Relaxed point defects in AgCa15Ge16N32 (I-4)

Each is one defect in a periodic cell, named by the atoms that it adds and removes. Nearby atoms may have rearranged, and its site needn't be the most stable one. Unless it was free, the lattice is the bulk crystal's, which may come from another functional.

One N vacancy (Ag2Ca30Ge32N63, net moment 1 μB), relaxed in r2SCAN:
127
Lattice="0 10.7794 0 10.7794 10.7794 0 0 21.5588 -14.4937" pbc="T T T"
Ge 8.047 29.611 -14.492
Ge 8.084 35.016 -14.471
Ca 10.728 37.714 -14.257
N 3.701 25.638 -13.56
N 1.793 28.284 -13.618
N 7.125 28.278 -13.575
N 3.634 30.976 -13.602
N 8.919 30.992 -13.58
N 7.121 33.656 -13.649
N 8.964 36.297 -13.461
Ca 0.013 29.753 -12.939
Ca 10.76 34.867 -12.949
Ge 2.679 26.957 -12.668
Ge 8.07 26.953 -12.658
Ge 8.056 32.362 -12.682
Ge 2.719 32.232 -12.639
Ca 5.412 24.247 -12.481
Ca 5.389 29.631 -12.536
N 1.267 25.974 -11.909
N 9.525 27.882 -11.913
N 1.317 20.648 -11.78
N 3.923 22.508 -11.735
N 6.753 26.068 -11.701
N 3.969 27.88 -11.717
N 6.739 31.447 -11.726
N 9.38 33.277 -11.734
Ca 8.168 29.633 -10.975
Ge 5.362 21.58 -10.88
Ge 0 26.936 -10.889
Ge 5.367 26.986 -10.861
Ge 10.734 32.35 -10.867
Ca 8.162 24.339 -10.841
Ca 2.631 18.825 -10.736
Ca 2.609 24.341 -10.749
N 6.267 23.004 -10.103
N 6.297 28.424 -10.108
N 4.45 20.232 -9.995
N 0.899 22.898 -9.987
N 4.464 25.584 -10.029
N 9.85 30.998 -9.959
N 0.929 17.424 -9.879
N 9.841 25.698 -9.854
Ca 7.996 32.351 -9.166
Ge 5.409 18.912 -9.07
Ge 5.379 24.276 -9.066
Ge 10.765 29.625 -9.083
Ge 10.761 35.033 -9.086
Ca 2.727 21.592 -9.044
Ca 7.899 27.007 -8.936
Ca 2.843 16.163 -8.844
N 1.401 14.353 -8.257
N 1.364 19.787 -8.243
N 9.405 23.317 -8.228
N 9.385 28.744 -8.214
N 4.067 18.017 -8.146
N 6.709 19.814 -8.085
N 4.086 23.34 -8.094
N 6.716 25.137 -8.118
Ca 10.755 26.928 -7.487
Ge 2.653 18.876 -7.262
Ge 8.125 24.246 -7.258
Ag 5.387 26.974 -7.268
Ca 10.743 32.314 -7.299
Ge 2.677 13.457 -7.245
Ge 8.095 18.879 -7.239
Ca 5.385 21.545 -7
N 1.737 17.491 -6.399
N 1.737 12.122 -6.346
N 3.534 14.824 -6.303
N 7.218 17.498 -6.328
N 3.55 20.191 -6.313
N 9.035 20.167 -6.276
N 7.215 22.907 -6.348
N 9.035 25.599 -6.347
Ca 5.464 24.416 -5.754
Ca 5.323 18.696 -5.677
Ge 2.681 10.794 -5.431
Ge 2.664 16.199 -5.422
Ge 8.078 21.537 -5.44
Ge 8.078 26.912 -5.419
Ca 0.002 13.483 -5.299
Ca 10.776 18.81 -5.277
N 4.124 11.726 -4.653
N 6.626 20.615 -4.681
N 1.372 9.878 -4.471
N 9.395 22.467 -4.508
N 6.761 15.221 -4.446
N 1.372 15.272 -4.442
N 3.974 17.079 -4.429
N 9.354 17.051 -4.406
Ca 2.817 13.491 -3.79
Ca 7.978 18.906 -3.728
Ge 5.388 21.554 -3.658
Ca 2.747 8.13 -3.601
Ca 8.028 13.42 -3.581
Ge 5.376 16.156 -3.614
Ge 10.766 16.163 -3.595
Ge 10.757 21.563 -3.636
N 0.936 12.225 -2.876
N 0.898 6.8 -2.778
N 9.831 20.165 -2.8
N 4.447 9.513 -2.65
N 9.89 14.779 -2.686
N 6.285 17.508 -2.705
N 6.328 12.018 -2.619
N 4.477 14.832 -2.626
Ca 8.141 16.205 -1.966
Ca 2.565 10.801 -1.861
Ca 2.622 16.199 -1.92
Ge 0.038 13.438 -1.811
Ge 5.44 13.451 -1.832
Ge 5.369 18.877 -1.846
Ge 10.738 18.867 -1.82
Ca 8.213 10.733 -1.607
N 3.989 7.168 -0.994
N 6.743 8.971 -0.951
N 3.996 12.545 -0.96
N 6.836 14.376 -1.003
N 1.315 9.002 -0.885
N 9.566 12.543 -0.768
N 9.462 17.932 -0.832
N 1.298 3.551 -0.729
Ca 5.375 10.76 -0.176
Ca 5.424 16.177 -0.169
Ag 0.021 10.708 -0.108
Ge 2.84 13.623 -0.067
Ge 2.701 8.068 -0.021
